Relaxed crystal structures

TbCo3B2 (P6/mmm), relaxed in r2SCAN:
{"group": "P6/mmm", "cell": {"a": 5.03, "c": 2.936}, "sites": [["Tb", "1a", 0, 0, 0], ["Co", "3g", 0.5, 0, 0.5], ["B", "2c", "1/3", "2/3", 0]]}

ScMnCo2Si2 (Pmn21), relaxed in r2SCAN:
{"group": "Pmn2_1", "cell": {"a": 3.874, "b": 6.195, "c": 6.673}, "sites": [["Sc", "2a", 0, 0.7409, 0.188], ["Mn", "2a", 0, 0.2419, 0.3078], ["Co", "2a", 0, 0.9118, 0.5559], ["Co", "2a", 0, 0.3953, 0.9445], ["Si", "2a", 0, 0.5551, 0.6233], ["Si", "2a", 0, 0.0318, 0.8819]]}

Y2Co3Al (P4332), relaxed in r2SCAN:
{"group": "P4_332", "cell": {"a": 7.346}, "sites": [["Y", "8c", -0.0034, -0.0034, -0.0034], ["Al", "4b", 0.625, 0.625, 0.625], ["Co", "12d", 0.125, 0.379, 0.871]]}

ScMnCo2Ge2 (Pmn21), relaxed in r2SCAN:
{"group": "Pmn2_1", "cell": {"a": 3.962, "b": 6.334, "c": 6.932}, "sites": [["Sc", "2a", 0, 0.747, 0.188], ["Mn", "2a", 0, 0.246, 0.3056], ["Co", "2a", 0, 0.9085, 0.5476], ["Co", "2a", 0, 0.3919, 0.9403], ["Ge", "2a", 0, 0.5437, 0.6151], ["Ge", "2a", 0, 0.0248, 0.8744]]}

TmMnCo2Si2 (Pmn21), relaxed in r2SCAN:
{"group": "Pmn2_1", "cell": {"a": 3.953, "b": 6.789, "c": 6.448}, "sites": [["Tm", "2a", 0, 0.7177, 0.188], ["Mn", "2a", 0, 0.1795, 0.3067], ["Co", "2a", 0, 0.9072, 0.5799], ["Co", "2a", 0, 0.3713, 0.9829], ["Si", "2a", 0, 0.584, 0.6846], ["Si", "2a", 0, 0.0471, 0.9019]]}
